Relaxed surfaces of HfB (R-3m)

Miller indices refer to the conventional cell with roughly a = 3.1 Å, c = 18.2 Å. A slab's termination, or an adsorbate's site, needn't be the most stable one. Unless it was free, the lattice is the bulk crystal's, which may come from another functional.

A (0001) slab (6 B and 6 Hf atoms), relaxed in r2SCAN:
12
Lattice="3.1517 0 0 -1.5759 2.7295 0 0 0 30.6998" pbc="T T F"
Hf 0 0 7.538
B 1.576 0.91 9.222
B 0 1.82 9.21
Hf 0 0 10.923
Hf 0 1.82 13.64
B 1.576 0.91 15.34
B 0 0 15.36
Hf 0 1.82 17.06
Hf 1.576 0.91 19.777
B 0 0 21.478
B 0 1.82 21.489
Hf 1.576 0.91 23.161

A (0 1 -1 11) slab (16 B and 16 Hf atoms), relaxed in r2SCAN:
32
Lattice="3.1517 0 0 1.5759 11.7416 0 0 0 26.4786" pbc="T T F"
Hf 3.152 8.86 7.649
B 3.152 11.236 8.302
B 1.576 10.481 8.615
Hf 1.576 6.512 8.905
Hf 3.152 1.117 8.982
B 1.576 8.908 9.515
B 3.152 8.114 9.951
Hf 3.152 4.081 10.35
Hf 3.152 10.521 10.581
B 3.152 6.513 10.829
B 1.576 5.735 11.295
Hf 1.576 1.752 11.764
Hf 1.576 8.151 11.877
B 1.576 4.174 12.252
B 3.152 3.425 12.758
Hf 3.152 5.86 13.217
Hf 1.576 11.189 13.261
B 3.152 1.883 13.72
B 1.576 1.134 14.226
Hf 3.152 8.899 14.601
Hf 1.576 3.556 14.715
B 3.152 11.314 15.183
B 1.576 10.537 15.65
Hf 1.576 6.529 15.897
Hf 3.152 1.228 16.129
B 1.576 8.935 16.527
B 3.152 8.141 16.964
Hf 3.152 4.191 17.497
Hf 3.152 10.538 17.573
B 3.152 6.569 17.864
B 1.576 5.814 18.176
Hf 1.576 8.189 18.83

A (1 0 -1 10) slab (14 B and 14 Hf atoms), relaxed in r2SCAN:
28
Lattice="3.1517 0 0 0 10.9764 0 0 0 25.4685" pbc="T T F"
Hf 0 0.856 7.628
B 0 9.437 8.135
B 1.576 10.158 8.49
Hf 1.576 7.768 8.734
Hf 1.576 3.165 9.019
B 1.576 0.71 9.492
B 0 1.483 9.961
Hf 0 9.972 10.444
Hf 0 5.491 10.56
B 0 3.022 10.948
B 1.576 3.786 11.437
Hf 1.576 1.34 11.888
Hf 1.576 7.73 12.067
B 1.576 5.276 12.484
B 0 6.036 12.984
Hf 0 3.582 13.401
Hf 0 9.972 13.58
B 0 7.526 14.032
B 1.576 8.29 14.521
Hf 1.576 5.821 14.909
Hf 1.576 1.34 15.024
B 1.576 9.829 15.507
B 0 10.602 15.977
Hf 0 8.147 16.45
Hf 0 3.544 16.734
B 0 1.154 16.979
B 1.576 1.875 17.333
Hf 1.576 10.456 17.841

A (01-18) slab (14 B and 14 Hf atoms), relaxed in r2SCAN:
28
Lattice="3.1517 0 0 0 9.5227 0 0 0 26.4133" pbc="T T F"
Hf 0 1.378 7.625
B 0 3.83 7.881
B 1.576 3.135 8.303
Hf 1.576 5.549 8.323
Hf 1.576 8.756 9.244
B 1.576 1.716 9.456
B 0 0.999 10.008
Hf 0 3.479 10.257
Hf 0 6.591 10.969
B 0 9.076 11.137
B 1.576 8.384 11.726
Hf 1.576 1.338 11.907
Hf 1.576 4.523 12.813
B 1.576 6.991 12.897
B 0 6.334 13.516
Hf 0 8.802 13.601
Hf 0 2.465 14.507
B 0 4.941 14.687
B 1.576 4.249 15.276
Hf 1.576 6.735 15.444
Hf 1.576 0.323 16.156
B 1.576 2.804 16.405
B 0 2.087 16.958
Hf 0 4.569 17.169
B 0 0.667 18.11
Hf 0 7.776 18.09
B 1.576 9.495 18.532
Hf 1.576 2.424 18.788
